Relaxed crystal structures

Cs2NiF4 (P4/mmm), relaxed in r2SCAN+U:
{"group": "P4/mmm", "cell": {"a": 4.207, "c": 14.542}, "sites": [["Ni", "2g", 0, 0, 0.143], ["F", "1a", 0, 0, 0], ["F", "4i", 0, 0.5, 0.1456], ["F", "2g", 0, 0, 0.2795], ["Cs", "1c", 0.5, 0.5, 0], ["Cs", "2h", 0.5, 0.5, 0.2919], ["Cs", "1b", 0, 0, 0.5], ["F", "1d", 0.5, 0.5, 0.5]]}

Tl3NiF5 (P4/mmm), relaxed in r2SCAN+U:
{"group": "P4/mmm", "cell": {"a": 4.035, "c": 9.715}, "sites": [["Tl", "1a", 0, 0, 0], ["Tl", "2h", 0.5, 0.5, 0.2856], ["Ni", "1b", 0, 0, 0.5], ["F", "1c", 0.5, 0.5, 0], ["F", "2e", 0, 0.5, 0.5], ["F", "2g", 0, 0, 0.2936]]}

Tl3NiF5 (Pmm2), relaxed in r2SCAN+U:
{"group": "Pmm2", "cell": {"a": 4.064, "b": 9.415, "c": 4.078}, "sites": [["Tl", "1a", 0, 0, 0], ["Tl", "2h", 0.5, 0.2788, 0.3967], ["Ni", "1b", 0, 0.5, 0.8641], ["F", "1b", 0, 0.5, 0.3618], ["F", "1c", 0.5, 0, 0.637], ["F", "1d", 0.5, 0.5, 0.8543], ["F", "2g", 0, 0.2887, 0.85]]}

Li3NiF5 (R3m), relaxed in r2SCAN+U:
{"group": "R3m", "cell": {"a": 3.177, "c": 30.803}, "sites": [["Ni", "3a", 0, 0, 0], ["F", "3a", 0, 0, 0.3624], ["Li", "3a", 0, 0, 0.4332], ["F", "3a", 0, 0, 0.0979], ["Li", "3a", 0, 0, 0.1653], ["F", "3a", 0, 0, 0.4982], ["F", "3a", 0, 0, 0.2316], ["Li", "3a", 0, 0, 0.5639], ["F", "3a", 0, 0, 0.6369]]}
